Relaxed point defects in Ga3AlN4 (Cm)

Each is one defect in a periodic cell, named by the atoms that it adds and removes. Nearby atoms may have rearranged, and its site needn't be the most stable one. Unless it was free, the lattice is the bulk crystal's, which may come from another functional.

Ga in place of one N atom (Al9Ga28N35, charge +6), loosely relaxed in r2SCAN:
72
Lattice="0 -9.4907 0 9.0704 0 4.8358 -8.3997 -4.7454 4.8317" pbc="T T T"
Ga 0.026 -6.293 0.018
Ga 0.025 -3.192 0.018
Ga 0.04 -9.488 0.131
N -1.454 -6.391 1.216
N -1.454 -3.096 1.215
N -1.444 -9.489 1.302
Ga -1.286 -4.742 2.152
Ga -1.257 -11.06 2.42
Ga 4.511 -9.489 2.442
Ga -1.256 -7.919 2.419
Ga -4.342 -11.018 2.807
Ga -4.34 -7.968 2.808
Ga 1.386 -6.338 2.798
Ga -4.355 -4.747 2.841
Ga 1.387 -3.158 2.799
Ga 1.409 -9.494 2.862
N 0.376 -4.748 3.194
N -5.407 -9.493 3.341
N -5.304 -12.655 3.42
N 0.421 -11.089 3.377
N 6.262 -9.492 3.366
N 0.422 -7.899 3.377
N -5.303 -6.332 3.419
N 6.156 -6.246 3.384
N 6.154 -3.248 3.383
N -2.657 -11.055 3.746
N 3.128 -9.49 3.749
N -2.653 -7.927 3.746
N 3.087 -3.164 3.75
N 3.086 -6.325 3.751
N -2.517 -4.745 3.787
Al -0.707 -4.748 4.627
Ga 3.523 -4.744 4.622
Ga -2.7 -12.568 4.845
Ga 3.29 -7.923 4.83
Ga -2.702 -6.412 4.846
Ga 3.292 -1.566 4.829
Ga -2.531 -9.49 4.871
Al 0.142 -11.081 5.227
Al -5.714 -9.491 5.201
Al 0.14 -7.905 5.226
Al 5.924 -6.359 5.249
Al 5.925 -3.133 5.249
Al -5.7 -12.667 5.296
Al 5.953 -9.492 5.263
Al -5.701 -6.316 5.296
N -6.643 -11.092 5.691
N -0.784 -9.494 5.747
N -6.644 -7.892 5.692
N 5.013 -7.917 5.729
N 5.014 -1.576 5.729
N -0.761 -6.245 5.789
N -6.628 -4.747 5.753
N 5.038 -4.747 5.779
N -0.76 -3.254 5.788
N 1.821 -11.078 6.109
N -4.047 -9.488 6.088
N 1.819 -7.902 6.108
N -4.03 -12.655 6.172
N -4.031 -6.322 6.171
Ga 0.145 -4.745 7.011
Ga -3.919 -11.032 7.211
Ga 1.975 -9.49 7.229
Ga -3.921 -7.942 7.211
Ga 2.132 -12.297 7.456
Ga 2.132 -6.684 7.456
Ga -1.161 -9.492 7.645
Ga -1.381 -12.522 7.71
Ga -1.383 -6.461 7.711
N 0.542 -12.782 8.427
N 0.543 -6.193 8.424
N 0.555 -9.489 8.546

Ga in place of one N atom (Al9Ga28N35, charge -2), loosely relaxed in r2SCAN:
72
Lattice="0 -9.4907 0 9.0704 0 4.8358 -8.3997 -4.7454 4.8317" pbc="T T T"
N -1.544 -9.492 1.231
N -1.448 -6.293 1.25
N -1.447 -3.198 1.252
Ga -1.395 -7.902 2.332
Ga -1.395 -1.589 2.334
Ga 4.5 -6.352 2.401
Ga -1.266 -4.747 2.393
Ga 4.499 -3.137 2.404
Ga 1.182 -9.495 2.716
Ga 1.398 -6.361 2.836
Ga -4.413 -4.749 2.818
Ga 1.397 -3.142 2.836
Ga -4.427 -11.084 2.856
Ga -4.429 -7.905 2.854
N 0.253 -7.853 3.313
N 0.255 -1.649 3.314
N -5.421 -12.671 3.37
N -5.435 -9.495 3.362
N -5.421 -6.318 3.372
N 6.22 -6.328 3.35
N 0.412 -4.752 3.363
N 6.22 -3.172 3.351
N -2.713 -11.047 3.723
Ga 3.118 -9.496 3.714
N -2.715 -7.937 3.721
N 3.107 -6.244 3.735
N -2.683 -4.747 3.701
N 3.105 -3.249 3.737
Ga -8.371 -11.064 4.838
Ga -2.559 -9.491 4.844
Ga 8.989 -9.493 4.805
Ga -8.372 -7.919 4.837
Ga -2.526 -6.354 4.779
Ga -2.525 -3.141 4.779
Ga 3.243 -4.747 4.863
Ga 3.28 -7.747 4.972
Ga 3.281 -1.748 4.98
Al 5.797 -9.497 5.15
Al -5.713 -12.684 5.245
Al 0.128 -11.079 5.197
Al -5.7 -9.494 5.242
Al 0.128 -7.912 5.197
Al -5.713 -6.305 5.247
Al 5.954 -6.303 5.226
Al 0.117 -4.75 5.228
Al 5.955 -3.197 5.227
N -6.732 -4.75 5.606
N -6.628 -11.08 5.733
N -0.802 -9.495 5.719
N -6.629 -7.91 5.733
N -0.807 -6.335 5.704
N 5.001 -4.751 5.729
N -0.808 -3.166 5.705
N 5.076 -7.834 5.816
N 5.08 -1.668 5.819
N -3.977 -12.601 5.998
N -3.977 -6.378 6.003
N -4.024 -9.49 6.116
N 1.775 -4.748 6.149
N 1.729 -11.144 6.208
N 1.733 -7.843 6.204
Ga -3.691 -4.74 7.078
Ga 1.945 -9.492 7.201
Ga 1.932 -12.683 7.296
Ga 1.932 -6.302 7.297
Ga -1.145 -12.63 7.629
Ga -1.168 -9.494 7.643
Ga -1.145 -6.36 7.628
N -2.032 -4.75 8.144
N 0.523 -12.636 8.588
N 0.548 -9.492 8.564
N 0.522 -6.349 8.587

Ga in place of one N atom (Al9Ga28N35, charge +3, atomic moments summing to 0.7 μB), loosely relaxed in r2SCAN:
72
Lattice="0 -9.4907 0 9.0704 0 4.8358 -8.3997 -4.7454 4.8317" pbc="T T T"
Ga 0.012 -9.471 0.042
Ga 0.016 -6.286 0.047
N -1.475 -3.102 1.228
N -1.452 -9.491 1.297
N -1.489 -6.364 1.254
Ga -1.329 -4.73 2.156
Ga -1.265 -11.058 2.404
Ga -1.277 -7.916 2.404
Ga 4.542 -9.504 2.454
Ga -4.367 -11.03 2.805
Ga 1.41 -9.493 2.827
Ga -4.39 -7.948 2.789
Ga 1.404 -6.337 2.806
Ga -4.37 -4.742 2.824
Ga 1.397 -3.166 2.792
N 0.348 -4.753 3.203
N 6.249 -6.336 3.334
N 6.236 -3.167 3.339
N -5.289 -12.64 3.44
N 0.426 -11.086 3.361
N -5.408 -9.492 3.354
N 6.254 -9.497 3.367
N 0.417 -7.907 3.361
N -5.338 -6.322 3.39
N -2.663 -11.06 3.738
N 3.116 -9.505 3.747
N -2.696 -7.953 3.716
N 3.132 -6.363 3.703
N 3.108 -3.17 3.735
N -2.547 -4.761 3.798
Al -0.801 -4.822 4.63
Ga 3.374 -4.784 4.707
Ga -2.688 -12.569 4.844
Ga -8.379 -7.897 4.835
Ga 3.269 -7.928 4.831
Ga 3.269 -1.584 4.846
Ga -2.534 -9.498 4.862
Ga -2.711 -6.475 4.867
Al 0.152 -11.076 5.217
Al -5.698 -9.49 5.226
Al 5.952 -9.495 5.235
Al 0.126 -7.915 5.217
Al 5.931 -6.368 5.196
Al 5.927 -3.128 5.194
Al -5.694 -12.658 5.299
Al -5.72 -6.318 5.272
N -6.624 -11.072 5.722
N -0.782 -9.51 5.731
N -6.635 -7.905 5.707
N 5.004 -7.921 5.714
N -0.839 -6.337 5.704
N -6.637 -4.741 5.733
N 5.026 -4.748 5.736
N -0.683 -3.272 5.72
N 5.006 -1.577 5.725
Ga 1.168 -4.506 5.951
N 1.816 -11.089 6.148
N -4.019 -9.496 6.11
N 1.806 -7.888 6.125
N -4.015 -12.674 6.165
N -4.061 -6.333 6.166
Ga -3.847 -11.066 7.226
Ga -3.866 -7.933 7.238
Ga 1.957 -9.483 7.262
Ga 2.029 -6.5 7.402
Ga 2.053 -12.437 7.522
Ga -1.176 -6.325 7.647
Ga -1.155 -12.669 7.681
Ga -1.154 -9.494 7.652
N 0.531 -12.613 8.642
N 0.551 -9.474 8.577
N 0.55 -6.293 8.557

Ga in place of one N atom (Al9Ga28N35, charge +1, atomic moments summing to 2.1 μB), loosely relaxed in r2SCAN:
72
Lattice="0 -9.4907 0 9.0704 0 4.8358 -8.3997 -4.7454 4.8317" pbc="T T T"
Ga 0.002 -9.49 0.007
Ga 0.01 -6.31 0.033
Ga 0.01 -3.181 0.033
N -1.453 -9.49 1.287
N -1.468 -6.364 1.272
N -1.468 -3.125 1.27
Ga -1.339 -4.745 2.255
Ga -1.274 -11.06 2.408
Ga 4.54 -9.49 2.425
Ga -1.274 -7.919 2.408
Ga -4.398 -11.034 2.794
Ga 1.41 -9.49 2.826
Ga -4.397 -7.951 2.795
Ga 1.407 -6.315 2.825
Ga -4.38 -4.748 2.833
Ga 1.407 -3.175 2.825
N 0.346 -4.745 3.239
N -5.326 -12.637 3.416
N 0.421 -11.08 3.368
N -5.426 -9.493 3.358
N 6.252 -9.494 3.357
N 0.422 -7.903 3.369
N -5.326 -6.35 3.417
N 6.236 -6.331 3.352
N 6.236 -3.166 3.351
N -2.704 -11.038 3.702
N 3.123 -9.489 3.732
N -2.703 -7.945 3.702
N 3.152 -6.345 3.695
N 3.152 -3.143 3.694
N -2.559 -4.746 3.81
Ga 3.479 -4.743 4.711
Ga -2.692 -12.553 4.837
Ga 3.253 -11.067 4.833
Ga -2.543 -9.492 4.84
Ga 3.254 -7.91 4.834
Ga -2.692 -6.431 4.837
Al -0.614 -4.747 4.844
Al 0.108 -11.081 5.231
Al -5.704 -9.492 5.23
Al 5.947 -9.492 5.223
Al 0.109 -7.905 5.232
Al 5.958 -6.368 5.211
Al 5.958 -3.126 5.209
Al -5.724 -12.657 5.271
Al -5.725 -6.328 5.271
N -0.934 -12.596 5.699
N -6.638 -11.069 5.728
N -0.806 -9.493 5.728
N -6.639 -7.916 5.727
N 5.002 -7.918 5.714
N -0.934 -6.39 5.7
N -6.655 -4.747 5.725
N 5 -1.577 5.713
N 5.113 -4.747 5.75
Ga 1.526 -4.748 5.961
N -4.064 -12.665 6.141
N 1.793 -11.039 6.122
N -4.017 -9.491 6.1
N 1.794 -7.942 6.124
N -4.064 -6.317 6.142
Ga -3.846 -11.076 7.211
Ga -3.847 -7.906 7.21
Ga 1.94 -9.491 7.256
Ga 2.021 -12.48 7.391
Ga 2.02 -6.501 7.394
Ga -1.159 -12.656 7.637
Ga -1.159 -6.33 7.638
Ga -1.165 -9.493 7.651
N 0.535 -12.627 8.603
N 0.539 -9.491 8.583
N 0.534 -6.355 8.605

Ga in place of one N atom (Al9Ga28N35, charge -1, atomic moments summing to 0.8 μB), loosely relaxed in r2SCAN:
72
Lattice="0 -9.4907 0 9.0704 0 4.8358 -8.3997 -4.7454 4.8317" pbc="T T T"
N -1.521 -9.488 1.24
N -1.457 -6.295 1.252
N -1.445 -3.19 1.26
Ga -1.396 -7.896 2.338
Ga -1.383 -1.588 2.346
Ga -1.266 -4.745 2.393
Ga 1.148 -9.465 2.68
Ga 1.39 -6.354 2.83
Ga -4.412 -4.748 2.813
Ga 1.392 -3.135 2.826
Ga -4.417 -11.077 2.869
Ga -4.428 -7.909 2.861
N 0.251 -7.842 3.319
N 0.281 -1.625 3.315
N -5.418 -12.664 3.36
N -5.436 -9.496 3.364
N -5.421 -6.318 3.358
N 6.219 -6.331 3.35
N 0.421 -4.742 3.36
N 6.222 -3.171 3.35
N -2.708 -11.056 3.735
Ga 3.098 -9.486 3.684
N -2.717 -7.945 3.72
N 3.107 -6.304 3.747
N -2.684 -4.747 3.7
N 3.113 -3.195 3.74
Ga -8.378 -11.067 4.84
Ga -8.375 -7.917 4.839
Ga -2.524 -6.357 4.767
Ga 3.243 -4.749 4.848
Ga -2.533 -3.152 4.791
Ga -2.562 -9.495 4.85
Ga 3.32 -1.751 5.035
Ga 3.254 -7.763 5.056
Al -5.718 -12.685 5.232
Al 0.119 -11.071 5.195
Al -5.708 -9.498 5.244
Al 5.844 -9.492 5.164
Al 0.11 -7.906 5.202
Al -5.718 -6.31 5.229
Al 5.948 -6.304 5.221
Al 0.117 -4.744 5.224
Al 5.965 -3.198 5.224
N -6.731 -4.75 5.595
N -6.631 -11.085 5.733
N -0.806 -9.493 5.722
N -6.63 -7.91 5.731
N -0.813 -6.325 5.703
N 4.997 -4.747 5.719
N -0.808 -3.161 5.702
N 5.064 -7.851 5.803
N 5.088 -1.65 5.813
N -3.992 -12.637 6.029
N -3.981 -6.401 5.989
N -4.033 -9.506 6.125
N 1.781 -4.74 6.136
N 1.749 -11.116 6.177
N 1.712 -7.844 6.22
Ga -3.669 -4.801 7.058
Ga -3.891 -11.109 7.234
Ga 1.934 -9.488 7.227
Ga -3.886 -7.897 7.224
Ga 1.936 -12.675 7.282
Ga 1.927 -6.287 7.298
Ga -1.148 -12.628 7.623
Ga -1.17 -9.497 7.646
Ga -1.142 -6.362 7.626
N -2.04 -4.75 8.15
N 0.526 -12.628 8.57
N 0.541 -9.494 8.571
N 0.521 -6.348 8.585
Ga 0.593 -4.742 9.62

Al in place of one N atom (Al10Ga27N35, charge +2), loosely relaxed in r2SCAN:
72
Lattice="0 -9.4907 0 9.0704 0 4.8358 -8.3997 -4.7454 4.8317" pbc="T T T"
Ga 0 -6.35 0.026
Ga -0.003 -3.136 0.022
N -1.409 -9.49 1.259
N -1.413 -6.351 1.333
N -1.42 -3.14 1.326
Ga -1.236 -11.031 2.409
Ga 1.756 -9.544 2.438
Ga -1.223 -7.956 2.415
Ga -1.266 -4.744 2.41
Ga -4.364 -11.062 2.836
Ga -4.358 -7.918 2.838
Ga -4.445 -4.743 2.765
Ga 1.452 -6.371 2.86
Ga 1.45 -3.141 2.852
N -5.428 -12.613 3.27
N -5.426 -6.367 3.263
N 0.514 -10.96 3.448
N -5.385 -9.489 3.393
N 6.055 -9.489 3.359
N 6.228 -6.321 3.366
N 0.444 -4.753 3.374
N 6.227 -3.171 3.362
N 0.532 -8.045 3.475
N -2.629 -7.92 3.75
N -2.734 -4.741 3.677
N -2.64 -11.066 3.752
N 3.159 -6.399 3.783
N 3.158 -3.09 3.776
Al 1.439 -9.457 4.797
Ga -2.617 -6.287 4.794
Ga 3.289 -4.745 4.842
Ga -2.62 -3.201 4.802
Ga 3.383 -11.009 4.921
Ga -2.592 -9.492 4.857
Ga 3.395 -7.97 4.933
Al -5.718 -12.62 5.126
Al -5.714 -6.373 5.116
Al 0.108 -4.741 5.226
Al 5.978 -3.172 5.246
Al -0.089 -11.214 5.27
Al -5.719 -9.496 5.272
Al 5.964 -9.487 5.25
Al -0.114 -7.754 5.29
Al 5.985 -6.316 5.252
N -6.659 -4.751 5.404
N -6.652 -11.094 5.743
N -0.777 -9.491 5.715
N -6.652 -7.897 5.737
N -0.918 -6.222 5.747
N 5.036 -4.745 5.706
N -0.909 -3.249 5.741
N 5.101 -7.899 5.78
N 5.088 -1.584 5.769
N -4.059 -6.376 6.038
N -4.066 -12.622 6.055
N 1.68 -10.972 6.085
N -4.037 -9.495 6.145
N 1.653 -7.983 6.109
N 1.788 -4.738 6.093
Ga -4.066 -4.761 7.13
Ga 1.914 -12.643 7.209
Ga -3.871 -11.089 7.24
Ga -3.869 -7.898 7.232
Ga 1.911 -6.327 7.209
Ga 1.953 -9.48 7.402
Ga -1.269 -12.679 7.662
Ga -1.164 -9.493 7.682
Ga -1.269 -6.299 7.667
N 0.482 -12.627 8.504
N 0.482 -6.345 8.507
N 0.521 -9.491 8.632
Ga 0.635 -4.742 9.558

Al in place of one N atom (Al10Ga27N35, charge +4), loosely relaxed in r2SCAN:
72
Lattice="0 -9.4907 0 9.0704 0 4.8358 -8.3997 -4.7454 4.8317" pbc="T T T"
Ga 0.027 -9.488 0.099
N -1.453 -6.391 1.196
N -1.453 -3.095 1.192
N -1.447 -9.49 1.304
Ga -1.265 -4.744 2.125
Ga 4.502 -9.49 2.442
Ga -1.27 -7.907 2.416
Ga 4.465 -6.275 2.422
Ga 4.464 -3.215 2.423
Ga -1.268 -1.581 2.416
Ga -4.367 -11.035 2.823
Ga -4.369 -7.946 2.822
Ga 1.398 -6.34 2.795
Ga 1.398 -3.154 2.797
Ga 1.393 -9.491 2.853
Ga -4.309 -4.745 2.869
N 0.382 -4.747 3.181
N -5.297 -12.661 3.415
N 0.412 -11.091 3.385
N -5.394 -9.491 3.356
N 6.235 -9.494 3.381
N 0.41 -7.893 3.385
N -5.297 -6.319 3.414
N 6.167 -6.263 3.378
N 6.166 -3.233 3.378
N 3.112 -9.49 3.744
N -2.662 -11.061 3.752
N -2.663 -7.921 3.752
N 3.08 -6.307 3.778
N -2.485 -4.745 3.804
N 3.081 -3.184 3.783
Al -0.689 -4.75 4.624
Ga 3.274 -11.056 4.835
Ga 3.273 -7.923 4.835
Ga -2.663 -12.565 4.881
Ga -2.538 -9.491 4.873
Ga -2.666 -6.418 4.882
Ga 3.289 -4.746 4.864
Al 0.156 -11.093 5.25
Al -5.724 -9.491 5.207
Al 5.907 -6.343 5.243
Al 5.906 -3.148 5.242
Al -5.701 -12.662 5.269
Al 5.942 -9.491 5.272
Al 0.155 -7.893 5.251
Al -5.703 -6.321 5.269
N -6.647 -11.097 5.69
N -0.782 -9.494 5.747
N -6.649 -7.887 5.691
N 5.008 -7.915 5.734
N -6.636 -4.746 5.746
N 5.007 -1.577 5.734
N -0.742 -6.218 5.808
N 5.026 -4.745 5.79
N -0.737 -3.281 5.808
N 1.83 -11.079 6.13
N -4.052 -9.49 6.101
N 1.831 -7.898 6.132
N -4.033 -12.647 6.179
N -4.038 -6.335 6.181
Al 0.266 -4.744 6.99
Ga 2.168 -12.569 7.25
Ga 1.988 -9.489 7.246
Ga 2.168 -6.404 7.246
Ga -1.158 -9.493 7.65
Ga -1.356 -12.553 7.723
Ga -1.355 -6.434 7.724
N 0.536 -12.788 8.409
N 0.539 -6.19 8.408
N 0.556 -9.49 8.546
Ga 0.705 -11.096 9.615
Ga 0.704 -7.885 9.615

Al in place of one N atom (Al10Ga27N35, charge +6), loosely relaxed in r2SCAN:
72
Lattice="0 -9.4907 0 9.0704 0 4.8358 -8.3997 -4.7454 4.8317" pbc="T T T"
Ga 0.075 -9.489 0.106
N -1.436 -6.387 1.202
N -1.436 -3.102 1.201
N -1.41 -9.49 1.276
Ga -1.263 -4.744 2.147
Ga -1.235 -7.921 2.401
Ga -1.235 -1.568 2.402
Ga -4.329 -11.021 2.785
Ga -4.327 -7.965 2.784
Ga 1.401 -6.34 2.78
Ga -4.342 -4.747 2.844
Ga 1.401 -3.156 2.781
Ga 1.438 -9.494 2.851
N 0.398 -4.749 3.183
N -5.391 -9.492 3.315
N -5.302 -12.652 3.394
N 0.44 -11.088 3.37
N 0.44 -7.9 3.368
N -5.302 -6.334 3.393
N 6.128 -6.202 3.388
N 6.126 -3.292 3.387
N -2.641 -11.058 3.723
N 3.172 -9.49 3.726
N -2.639 -7.926 3.722
N 3.095 -6.321 3.741
N 3.095 -3.168 3.741
N -2.486 -4.745 3.781
Al -0.656 -4.749 4.636
Ga 3.532 -4.744 4.619
Ga -2.661 -12.567 4.832
Ga -8.365 -11.049 4.823
Ga -2.524 -9.492 4.844
Ga -8.365 -7.928 4.822
Ga 3.316 -7.922 4.814
Ga -2.662 -6.416 4.832
Ga 3.318 -1.567 4.815
Al 0.158 -11.091 5.221
Al -5.709 -9.492 5.172
Al 6.001 -9.492 5.219
Al 0.157 -7.895 5.22
Al -5.679 -12.666 5.272
Al -5.68 -6.319 5.271
Al 5.935 -6.349 5.256
Al 5.935 -3.144 5.256
N -6.634 -11.095 5.668
N -0.776 -9.494 5.729
N -6.634 -7.89 5.67
N 5.047 -7.928 5.699
N -6.603 -4.747 5.738
N 5.047 -1.566 5.7
N -0.736 -6.222 5.811
N 5.039 -4.747 5.78
N -0.734 -3.277 5.811
N 1.842 -11.079 6.089
N -4.044 -9.49 6.062
N 1.841 -7.9 6.087
N -4.004 -12.653 6.152
N -4.005 -6.325 6.151
Al -0.062 -4.748 7.137
Ga -3.935 -11.027 7.186
Ga 1.993 -9.489 7.203
Ga -3.937 -7.95 7.185
Ga -3.845 -4.744 7.246
Ga 2.124 -12.321 7.425
Ga 2.125 -6.661 7.425
Ga -1.148 -9.492 7.624
Ga -1.386 -12.42 7.683
Ga -1.386 -6.565 7.684
N -2.017 -4.748 8.121
N 0.535 -12.807 8.37
N 0.536 -6.175 8.373
N 0.569 -9.49 8.521

Al in place of one N atom (Al10Ga27N35, charge -2), relaxed in r2SCAN:
72
Lattice="0 -9.4907 0 9.0704 0 4.8358 -8.3997 -4.7454 4.8317" pbc="T T T"
N -1.54 -9.492 1.233
N -1.447 -6.289 1.246
N -1.444 -3.204 1.248
Ga -1.41 -7.897 2.326
Ga -1.408 -1.596 2.328
Ga 4.502 -6.352 2.401
Ga -1.262 -4.748 2.394
Ga 4.5 -3.137 2.404
Ga 1.137 -9.495 2.702
Ga 1.397 -6.361 2.836
Ga -4.412 -4.749 2.818
Ga 1.397 -3.141 2.837
Ga -4.427 -11.084 2.864
Ga -4.43 -7.906 2.86
N 0.234 -7.842 3.31
N 6.221 -6.327 3.35
N 0.237 -1.66 3.312
N -5.421 -12.672 3.37
N -5.435 -9.495 3.364
N -5.421 -6.318 3.371
N 0.413 -4.752 3.365
N 6.221 -3.173 3.35
N -2.713 -11.045 3.725
Al 3.094 -9.497 3.699
N -2.717 -7.939 3.723
N 3.108 -6.242 3.734
N -2.681 -4.747 3.699
N 3.106 -3.247 3.739
Ga -8.368 -11.064 4.838
Ga -2.557 -9.491 4.846
Ga 8.981 -9.492 4.794
Ga -8.369 -7.921 4.837
Ga -2.523 -6.356 4.776
Ga -2.522 -3.14 4.776
Ga 3.241 -4.745 4.863
Ga 3.292 -7.745 4.983
Ga 3.295 -1.746 4.995
Al -5.713 -12.685 5.244
Al 0.128 -11.081 5.197
Al -5.698 -9.494 5.245
Al 5.801 -9.498 5.154
Al 0.128 -7.91 5.195
Al -5.713 -6.303 5.245
Al 5.957 -6.3 5.225
Al 0.118 -4.75 5.229
Al 5.959 -3.202 5.226
N -6.74 -4.75 5.594
N -6.626 -11.08 5.734
N -0.799 -9.495 5.719
N -6.627 -7.909 5.734
N -0.808 -6.334 5.705
N 4.999 -4.751 5.728
N -0.808 -3.167 5.706
N 5.089 -7.831 5.825
N 5.096 -1.673 5.831
N -3.974 -12.597 5.992
N -3.975 -6.381 5.998
N -4.022 -9.489 6.117
N 1.775 -4.748 6.15
N 1.727 -11.146 6.211
N 1.731 -7.841 6.207
Ga -3.676 -4.738 7.076
Ga 1.946 -9.492 7.201
Ga 1.932 -6.301 7.299
Ga 1.932 -3.194 7.298
Ga -1.143 -12.626 7.629
Ga -1.165 -9.495 7.643
Ga -1.143 -6.364 7.627
N -2.021 -4.751 8.149
N 0.523 -12.632 8.587
N 0.551 -9.492 8.564
N 0.521 -6.352 8.587

Al in place of one N atom (Al10Ga27N35, charge +3, atomic moments summing to 0.7 μB), loosely relaxed in r2SCAN:
72
Lattice="0 -9.4907 0 9.0704 0 4.8358 -8.3997 -4.7454 4.8317" pbc="T T T"
Ga 0.023 -9.473 0.09
N -1.462 -6.376 1.221
N -1.441 -3.08 1.183
N -1.452 -9.493 1.306
Ga -1.273 -4.726 2.132
Ga 4.502 -9.503 2.436
Ga -1.272 -7.905 2.413
Ga 4.471 -6.288 2.409
Ga -1.268 -1.58 2.417
Ga 4.458 -3.228 2.455
Ga -4.384 -11.04 2.822
Ga -4.373 -7.942 2.821
Ga 1.402 -6.348 2.794
Ga 1.411 -3.169 2.818
Ga 1.395 -9.503 2.851
Ga -4.314 -4.738 2.864
N 0.379 -4.754 3.19
N -5.316 -12.656 3.411
N 0.411 -11.1 3.391
N -5.396 -9.487 3.362
N 6.224 -9.495 3.384
N 0.408 -7.904 3.378
N -5.285 -6.319 3.417
N 6.165 -6.256 3.377
N 6.183 -3.208 3.372
N -2.671 -11.059 3.746
N 3.113 -9.534 3.737
N -2.664 -7.923 3.748
N 3.097 -6.364 3.725
N -2.482 -4.738 3.811
N 3.08 -3.256 3.831
Al -0.691 -4.742 4.638
Ga 3.267 -7.954 4.817
Ga 3.263 -1.606 4.847
Ga -2.661 -12.56 4.883
Ga -2.545 -9.489 4.871
Ga -2.67 -6.419 4.882
Ga 3.243 -4.87 4.951
Al -5.724 -9.487 5.212
Al 0.159 -7.899 5.247
Al 5.909 -6.337 5.246
Al 5.91 -3.148 5.235
Al -5.709 -12.658 5.262
Al 0.154 -11.088 5.259
Al 5.935 -9.497 5.271
Al -5.705 -6.322 5.257
N -6.652 -11.088 5.691
N -0.794 -9.491 5.745
N -6.646 -7.884 5.703
N 5.006 -7.917 5.729
N -6.638 -4.746 5.746
N 5.005 -1.581 5.738
N -0.741 -6.222 5.794
N 5.063 -4.739 5.794
N -0.767 -3.258 5.809
N 1.822 -11.056 6.139
N -4.051 -9.489 6.104
N 1.827 -7.941 6.114
N -4.038 -12.662 6.166
N -4.043 -6.353 6.185
Al 0.342 -4.694 6.985
Ga 2.261 -6.337 7.073
Ga 1.983 -9.481 7.248
Ga 2.111 -12.566 7.259
Ga -1.353 -12.556 7.745
Ga -1.159 -9.484 7.653
Ga -1.318 -6.41 7.709
N 0.583 -6.156 8.366
N 0.486 -12.716 8.5
N 0.552 -9.465 8.555
Ga 0.688 -11.07 9.635
Ga 0.721 -7.845 9.593

Al in place of one N atom (Al10Ga27N35, charge +1, atomic moments summing to 0.7 μB), loosely relaxed in r2SCAN:
72
Lattice="0 -9.4907 0 9.0704 0 4.8358 -8.3997 -4.7454 4.8317" pbc="T T T"
Ga 0.007 -6.348 0.029
Ga 0.004 -3.144 0.021
N -1.401 -9.479 1.272
N -1.423 -6.338 1.321
N -1.419 -3.148 1.318
Ga -1.252 -11.037 2.41
Ga -1.252 -7.933 2.423
Ga 4.522 -6.372 2.416
Ga -1.27 -4.74 2.413
Ga 4.366 -0.115 2.416
Ga 1.744 -9.521 2.46
Ga -4.375 -11.063 2.817
Ga -4.377 -7.918 2.831
Ga -4.447 -4.741 2.77
Ga 1.434 -6.373 2.875
Ga 1.443 -3.14 2.855
N -5.428 -12.612 3.281
N -5.43 -6.361 3.27
N 0.47 -10.988 3.434
N -5.398 -9.492 3.387
N 6.158 -9.478 3.378
N 6.228 -6.324 3.367
N 0.434 -4.747 3.377
N 6.229 -3.174 3.36
N 0.423 -7.96 3.49
N -2.663 -7.925 3.749
N -2.735 -4.742 3.684
N -2.662 -11.082 3.759
N 3.152 -6.399 3.786
N 3.154 -3.136 3.761
Ga 3.491 -10.926 4.736
Ga -2.597 -9.501 4.85
Al 1.454 -9.407 4.759
Ga -2.624 -6.294 4.797
Ga 3.281 -4.749 4.838
Ga -2.634 -3.21 4.831
Ga 3.391 -7.997 4.908
Al -5.71 -12.641 5.147
Al -5.713 -6.377 5.128
Al 5.977 -6.313 5.25
Al 0.101 -4.732 5.23
Al 5.978 -3.174 5.247
Al -0.076 -11.2 5.252
Al -5.72 -9.508 5.269
Al 5.979 -9.483 5.254
Al -0.133 -7.741 5.304
N -6.658 -4.761 5.42
N -0.793 -9.489 5.717
N -6.649 -7.909 5.736
N 5.03 -4.744 5.709
N -0.904 -3.231 5.741
N -6.647 -11.103 5.752
N 5.102 -7.894 5.78
N -0.932 -6.207 5.762
N 5.118 -1.588 5.775
N 1.715 -10.94 6.018
N -4.055 -6.404 6.03
N -4.072 -12.692 6.114
N -4.038 -9.528 6.139
N 1.617 -7.958 6.134
N 1.783 -4.728 6.097
Ga 1.935 -12.605 7.172
Ga -3.874 -7.925 7.224
Ga 1.91 -6.319 7.212
Ga 1.949 -9.48 7.37
Ga -1.235 -12.669 7.665
Ga -1.166 -9.497 7.68
Ga -1.244 -6.301 7.684
N 0.517 -12.611 8.495
N 0.499 -6.344 8.526
N 0.526 -9.497 8.623
Ga 0.639 -4.731 9.563
